Relaxed surfaces of CsTa3SnSb2 (C2/m)

Miller indices refer to the conventional cell with roughly a = 9.9 Å, b = 6.0 Å, c = 12.6 Å, beta = 100.2°. A slab's termination, or an adsorbate's site, needn't be the most stable one. Unless it was free, the lattice is the bulk crystal's, which may come from another functional.

A (001) slab (2 Cs, 4 Sb, 2 Sn and 6 Ta atoms), relaxed in r2SCAN+rVV10:
14
Lattice="5.8207 0 0 2.6866 5.1635 0 0 0 26.397" pbc="T T F"
Cs 5.425 3.293 8.173
Sb 2.552 1.549 9.64
Sb 8.312 5.045 9.673
Ta 4.095 0.743 11.907
Ta 2.549 3.289 11.907
Ta 1.213 0.736 12.019
Sn 5.43 3.296 11.988
Ta 3.379 2.051 14.378
Sn 7.669 4.654 14.409
Ta 6.318 2.044 14.49
Ta 4.729 4.661 14.49
Sb 4.787 2.905 16.724
Sb 2.04 1.238 16.757
Cs 7.674 4.658 18.224

A (110) slab (6 Cs, 12 Sb, 6 Sn and 18 Ta atoms), relaxed in r2SCAN+rVV10:
42
Lattice="5.8207 0 0 -1.9578 12.4605 0 0 0 30.3439" pbc="T T F"
Sn 1.259 0.914 8.067
Cs 1.283 4.977 8.11
Sb -0.32 8.947 8.209
Ta 4.081 1.093 8.455
Ta 1.186 11.143 9.339
Ta 4.03 11.083 9.331
Sb 2.547 8.658 9.547
Sb 4.11 3.321 10.038
Ta 2.491 0.996 10.793
Ta 5.346 0.845 10.855
Cs -0.382 7.036 11.37
Sb 0.963 3.144 11.794
Ta 2.518 10.697 11.791
Sn -0.425 10.839 11.824
Sb 2.471 8.33 13.33
Sn 3.812 0.635 13.403
Ta 0.875 0.771 13.438
Cs 3.842 4.415 13.708
Ta 0.941 10.484 14.397
Ta 3.882 10.614 14.4
Sb -0.615 8.144 14.945
Sb 0.896 2.839 15.399
Ta 2.22 0.369 15.944
Ta 5.161 0.499 15.947
Cs 2.26 6.568 16.636
Ta -0.593 10.212 16.906
Sn 2.291 10.348 16.941
Sb 3.631 2.653 17.014
Sn 0.707 0.144 18.52
Sb -0.681 7.839 18.55
Ta 3.584 0.287 18.553
Cs 0.663 3.947 18.974
Ta 0.756 10.138 19.489
Ta 3.612 9.987 19.551
Sb 1.993 7.662 20.306
Sb 3.555 2.325 20.797
Ta 2.958 12.301 21.005
Ta 0.114 12.361 21.013
Ta 2.021 9.891 21.889
Sb 0.601 2.036 22.135
Cs 4.819 6.006 22.233
Sn -0.977 10.069 22.277

A (11-1) slab (6 Cs, 12 Sb, 6 Sn and 18 Ta atoms), relaxed in r2SCAN+rVV10:
42
Lattice="5.8207 0 0 0.7288 13.0252 0 0 0 30.6101" pbc="T T F"
Sn 1.256 1.058 8.156
Ta 4.073 1.375 8.418
Cs 5.572 7.909 8.428
Sb 4.099 4.035 8.98
Sb 2.464 10.064 9.993
Ta 0.9 12.453 10.207
Ta 3.894 12.521 10.174
Ta 2.495 2.195 10.603
Sb 0.958 4.559 10.646
Ta 5.352 2.081 10.718
Sb 5.232 10.34 11.404
Cs 3.849 6.511 11.861
Ta 4.476 0.049 12.616
Sn 1.534 0.215 12.586
Sn 3.82 2.908 13.135
Ta 0.88 3.046 13.12
Cs 2.277 9.606 13.693
Sb 0.902 5.729 14.068
Ta 5.834 1.036 15.039
Sb 5.147 11.543 14.996
Ta 2.896 0.918 15.092
Ta 5.164 3.81 15.518
Ta 2.226 3.691 15.571
Sb 3.642 6.21 15.614
Sb 2.066 12.024 16.542
Cs 0.691 8.146 16.917
Ta 1.359 1.681 17.49
Sn 4.24 1.82 17.475
Sn 0.705 4.513 18.024
Ta 3.584 4.679 17.994
Cs 4.94 11.242 18.749
Sb 3.557 7.413 19.206
Ta 2.708 2.647 19.893
Sb 1.282 0.169 19.964
Ta 5.565 2.533 20.007
Ta 4.895 5.232 20.436
Ta 2.068 5.3 20.403
Sb 0.504 7.689 20.617
Sb 3.961 0.693 21.63
Ta 3.987 3.352 22.192
Cs 3.217 9.844 22.183
Sn 0.983 3.67 22.454

A (20-3) slab (6 Cs, 12 Sb, 6 Sn and 18 Ta atoms), relaxed in r2SCAN+rVV10 with the first 18 atoms held:
42
Lattice="6.0402 0 0 -3.0201 17.7075 0 0 0 27.7848" pbc="T T F"
Sn 0 5.318 12.095
Ta 3.02 5.369 12.102
Ta 3.02 8.835 12.197
Sn 0 8.886 12.204
Sb 3.02 2.552 12.624
Sb 0 12.933 12.885
Cs 3.02 15.099 12.981
Ta 1.531 7.05 13.91
Ta 4.509 7.05 13.91
Ta -1.489 10.705 13.875
Ta 1.489 10.705 13.875
Cs 0 2.657 14.804
Sb 3.02 4.823 14.9
Sb 0 15.204 15.161
Ta 0 8.92 15.588
Sn 3.02 8.869 15.581
Ta 0 12.386 15.682
Sn 3.02 12.438 15.69
Sb 0 8.009 8.14
Sn 3.02 5.2 8.776
Sb 0 1.929 8.861
Ta 0 5.311 8.897
Sb 3.02 9.262 9.279
Cs 0 11.494 9.398
Cs 0 17.485 9.748
Ta 1.522 7.121 10.39
Ta 4.518 7.121 10.39
Ta 1.484 3.543 10.495
Ta 4.556 3.543 10.495
Sb 3.02 11.649 11.665
Sb 0 6.107 16.12
Ta -1.536 14.212 17.29
Ta 1.536 14.212 17.29
Ta -1.498 10.635 17.395
Ta 1.498 10.635 17.395
Cs 3.02 0.27 18.037
Cs 3.02 6.261 18.387
Sb 0 8.494 18.506
Ta 3.02 12.444 18.888
Sb 3.02 15.827 18.924
Sn 0 12.555 19.009
Sb 3.02 9.747 19.645

A (201) slab (6 Cs, 12 Sb, 6 Sn and 18 Ta atoms), relaxed in r2SCAN+rVV10:
42
Lattice="6.0402 0 0 3.0201 14.3753 0 0 0 28.4541" pbc="T T F"
Sb 3.02 3.778 8.263
Sn 6.04 6.63 8.323
Cs 3.02 12.799 8.411
Ta 3.02 6.551 8.509
Sb 6.04 10.773 8.928
Ta 4.482 8.658 9.709
Ta 7.598 8.658 9.709
Sb 6.04 2.884 9.76
Cs 3.02 0.688 10.419
Ta 1.584 5.172 10.36
Ta 4.456 5.172 10.36
Sb 3.02 10.199 11.469
Ta 3.02 7.275 11.729
Sn 6.04 7.257 11.738
Sn 3.02 3.94 12.491
Ta 6.04 3.95 12.518
Sb 6.04 1.088 12.617
Cs 6.04 10.532 13.485
Ta 1.474 6.036 13.889
Ta 4.566 6.036 13.889
Sb 3.02 0.244 14.086
Sb 3.02 8.386 14.368
Ta 1.474 2.594 14.565
Ta 4.566 2.594 14.565
Cs 3.02 12.473 14.969
Sb 6.04 7.542 15.837
Ta 6.04 4.68 15.936
Sn 3.02 4.69 15.963
Ta 3.02 1.355 16.726
Sn 6.04 1.373 16.716
Sb 6.04 12.806 16.985
Cs 3.02 7.942 18.035
Ta 1.584 3.458 18.094
Ta 4.456 3.458 18.094
Sb 6.04 5.746 18.694
Ta 4.578 14.347 18.746
Ta 7.502 14.347 18.746
Sb 3.02 12.233 19.526
Ta 3.02 2.079 19.946
Cs 6.04 10.207 20.044
Sn 6.04 2 20.131
Sb 3.02 4.852 20.192

A (22-1) slab (10 Cs, 20 Sb, 10 Sn and 30 Ta atoms), relaxed in r2SCAN+rVV10 with the first 35 atoms held:
70
Lattice="5.8207 0 0 -1.229 24.9636 0 0 0 31.1163" pbc="T T F"
Ta 0.957 11.701 12.699
Ta 3.897 11.812 12.68
Sb 4.727 16.578 12.652
Ta 3.274 24.179 12.664
Sn 0.337 24.261 12.662
Cs 0.335 20.487 13.085
Cs 3.809 5.63 13.321
Ta 0.87 1.938 13.743
Sn 3.808 1.856 13.744
Ta 0.247 14.305 13.726
Ta 3.187 14.416 13.708
Sb 5.238 9.538 13.755
Sb 1.654 16.731 14.313
Sb 3.219 22.156 14.659
Sb 0.864 4.384 15.217
Ta -0.589 11.985 15.229
Sn 2.294 12.067 15.228
Ta -1.195 24.582 15.246
Ta 1.686 24.471 15.265
Cs 2.293 8.293 15.651
Cs 4.538 18.4 15.887
Ta 2.205 2.111 16.292
Ta 5.145 2.222 16.273
Sn 4.537 14.626 16.31
Ta 1.599 14.708 16.308
Sb 0.147 22.308 16.321
Sb 3.612 4.537 16.878
Sb 5.177 9.962 17.225
Ta 3.644 12.277 17.83
Ta 0.763 12.388 17.812
Sb 1.593 17.154 17.783
Ta 0.14 24.755 17.795
Sn 3.023 24.837 17.794
Cs 3.022 21.063 18.217
Cs 0.675 6.206 18.452
Cs 1.212 4.447 7.757
Sn 1.3 0.881 8.433
Ta 4.105 1.238 8.802
Sb 0.427 21.64 9.578
Sb 4.091 3.776 9.895
Ta -1.061 23.98 10.198
Ta 1.923 24.039 10.17
Cs -0.35 7.882 10.408
Cs 1.909 17.755 10.405
Sb 3.285 21.664 10.938
Ta 2.494 1.653 11.102
Sn 1.948 13.77 11.053
Ta 5.353 1.525 11.191
Ta 4.767 14.082 11.393
Sb 0.96 3.964 11.68
Sb 2.511 9.426 12.106
Ta 2.952 14.819 18.789
Ta 0.103 14.899 18.777
Sn 0.695 2.447 18.861
Ta 3.569 2.573 18.862
Sb 2.044 10.149 19.054
Sb 4.396 17.221 19.337
Sb 0.067 22.767 19.891
Ta 2.031 12.653 20.182
Ta 2.721 0.247 20.322
Ta 5.572 0.119 20.405
Sn 4.852 12.922 20.511
Sb 3.557 5.056 20.596
Cs 4.874 8.934 21.273
Ta 4.901 2.664 21.351
Ta 2.057 2.757 21.356
Sb 2.733 22.956 21.61
Sb 0.612 5.07 21.979
Ta 4.015 0.476 22.726
Sn 1.001 0.728 23.013

A (31-2) slab (8 Cs, 16 Sb, 8 Sn and 24 Ta atoms), relaxed in r2SCAN+rVV10 with the first 22 atoms held:
56
Lattice="10.3367 0 0 -1.3544 12.9751 0 0 0 28.8524" pbc="T T F"
Ta 3.426 9.703 12.34
Ta 2.156 12.297 12.319
Ta 7.317 12.413 12.324
Sn 8.603 9.773 12.39
Ta 6.109 9.271 13.749
Sn 4.823 11.91 13.683
Ta -0.336 11.98 13.732
Ta 0.933 9.387 13.754
Cs 3.56 5.289 14.057
Sb 2.755 1.192 14.332
Sb 9.597 1.134 14.408
Sb 0.141 6.721 14.444
Sb 6.983 6.663 14.521
Cs 6.178 2.566 14.796
Ta 8.72 8.85 15.12
Ta 7.45 11.443 15.098
Ta 2.274 11.559 15.103
Sn 3.561 8.92 15.17
Ta 1.067 8.418 16.529
Ta 6.228 8.534 16.534
Sn -0.219 11.057 16.462
Ta 4.958 11.127 16.512
Sb 0.419 9.873 8.206
Cs 3.368 7.333 8.293
Sb 6.8 8.926 8.373
Ta 5.521 11.36 8.576
Ta 8.546 10.577 9.627
Sn 3.028 10.888 9.669
Ta 7.276 12.968 9.73
Cs 8.463 6.335 10.829
Sn -0.365 12.745 10.869
Ta 0.769 10.032 11.017
Ta 5.967 10.233 10.966
Ta 4.754 12.716 10.951
Sb 7.66 2.101 11.332
Sb 4.37 1.887 11.445
Sb 1.703 7.507 11.688
Sb 5.162 7.579 11.655
Cs 0.85 3.4 11.904
Cs 8.888 4.455 16.949
Sb 4.576 0.276 17.198
Sb 8.036 0.348 17.164
Sb 5.368 5.968 17.408
Sb 2.078 5.755 17.521
Ta 7.615 10.798 17.835
Ta 3.63 8.114 17.901
Ta 2.417 10.597 17.886
Cs 1.275 1.52 18.024
Sn 8.749 8.085 17.983
Ta 1.107 7.862 19.123
Sn 5.356 9.943 19.183
Ta -0.162 10.253 19.225
Ta 2.863 9.47 20.276
Sb 1.584 11.904 20.479
Cs 6.37 0.522 20.56
Sb 7.965 10.957 20.646

A (311) slab (8 Cs, 16 Sb, 8 Sn and 24 Ta atoms), relaxed in r2SCAN+rVV10 with the first 18 atoms held:
56
Lattice="10.3367 0 0 4.1919 13.342 0 0 0 27.6165" pbc="T T F"
Sn 6.429 6.058 12.294
Ta 11.607 6.144 12.289
Ta 5.032 3.496 12.625
Sn 10.209 3.582 12.62
Sb 6.79 1.412 13.428
Sb 3.295 1.414 13.524
Ta 3.881 6.672 13.622
Cs 11.725 10.659 13.596
Ta 9.057 6.578 13.69
Ta 2.54 4.133 13.926
Cs 10.208 0.052 14.02
Ta 7.716 4.039 13.995
Sb 8.301 9.297 14.092
Sb 4.806 9.299 14.188
Sn 11.724 7.129 14.997
Ta 6.564 7.215 14.992
Ta 10.326 4.567 15.328
Sn 5.167 4.653 15.323
Cs 11.459 8.367 8.022
Ta 8.812 4.495 8.55
Sb 7.802 7.102 8.474
Sb 4.534 6.784 8.633
Ta 7.384 2.305 8.748
Sn 11.562 4.858 9.593
Ta 6.364 4.985 9.687
Sn 4.746 2.665 9.816
Ta 9.983 2.477 9.961
Sb 8.308 0.284 10.44
Sb 1.346 0.38 10.399
Cs 6.232 9.657 10.739
Ta 8.928 5.668 10.915
Ta 3.754 5.411 10.989
Cs 9.039 12.414 11.12
Ta 2.371 2.824 11.298
Ta 7.602 3.071 11.271
Sb 2.996 8.161 11.311
Sb 9.887 8.26 11.456
Sb 1.709 2.451 16.161
Sb 8.6 2.55 16.305
Ta 3.994 7.64 16.346
Ta 9.226 7.887 16.318
Cs 6.749 11.639 16.496
Ta 7.842 5.3 16.628
Ta 2.668 5.043 16.702
Cs 5.364 1.054 16.878
Sb 10.25 10.332 17.218
Sb 3.288 10.428 17.176
Ta 11.95 8.234 17.656
Sn 6.851 8.046 17.801
Ta 5.233 5.727 17.93
Sn 10.371 5.853 18.023
Ta 4.213 8.406 18.869
Sb 7.062 3.927 18.983
Sb 3.795 3.609 19.143
Ta 2.784 6.216 19.067
Cs 10.474 2.344 19.594

A (310) slab (8 Cs, 16 Sb, 8 Sn and 24 Ta atoms), relaxed in r2SCAN+rVV10 with the first 24 atoms held:
56
Lattice="10.3367 0 0 -1.1024 12.5651 0 0 0 28.0629" pbc="T T F"
Cs 6.178 6.154 12.095
Sb 2.755 4.717 12.287
Sb 9.597 4.698 12.381
Ta 3.678 12.398 12.476
Sn 8.855 12.482 12.489
Sn 6.177 2.405 12.703
Ta 1.018 2.49 12.717
Sb 5.436 10.19 12.812
Sb 1.941 10.171 12.906
Cs 8.854 8.734 13.098
Ta 7.464 0.068 13.931
Ta 2.288 0.174 13.884
Ta 3.629 2.719 14.132
Ta 8.805 2.613 14.179
Cs 1.136 6.618 14.965
Sb 8.049 5.181 15.157
Ta 10.075 0.297 15.346
Sb 4.554 5.163 15.251
Sn 4.915 0.382 15.36
Sn 1.135 2.87 15.574
Ta 6.312 2.955 15.587
Sb 0.393 10.654 15.682
Sb 7.235 10.635 15.776
Cs 3.812 9.198 15.968
Ta 6.019 12.069 8.436
Ta 8.531 1.685 8.704
Cs 0.589 5.63 9.014
Sb 7.468 4.241 9.153
Sb 4.258 4.019 9.397
Sn 3.377 12.202 9.552
Sb 6.956 9.738 9.676
Sb -0.029 9.821 9.656
Ta 8.622 11.983 9.655
Sn 0.955 1.824 9.815
Ta 6.088 1.931 9.93
Cs 3.494 8.375 9.997
Ta 1.01 12.032 11.037
Ta 6.24 12.28 11.063
Ta 3.499 2.077 11.302
Ta 8.658 2.311 11.266
Ta 2.435 0.476 16.796
Ta 7.594 0.71 16.761
Ta 3.75 3.072 17
Ta 8.98 3.32 17.026
Ta 5.005 0.856 18.133
Cs 6.496 6.977 18.066
Sn 10.137 0.963 18.248
Ta 1.368 3.369 18.408
Sb -0.318 5.531 18.406
Sb 3.034 5.614 18.387
Sn 6.613 3.15 18.511
Sb 5.732 11.333 18.666
Sb 2.522 11.111 18.91
Cs 9.401 9.722 19.049
Ta 2.561 1.102 19.359
Ta 3.971 3.283 19.627
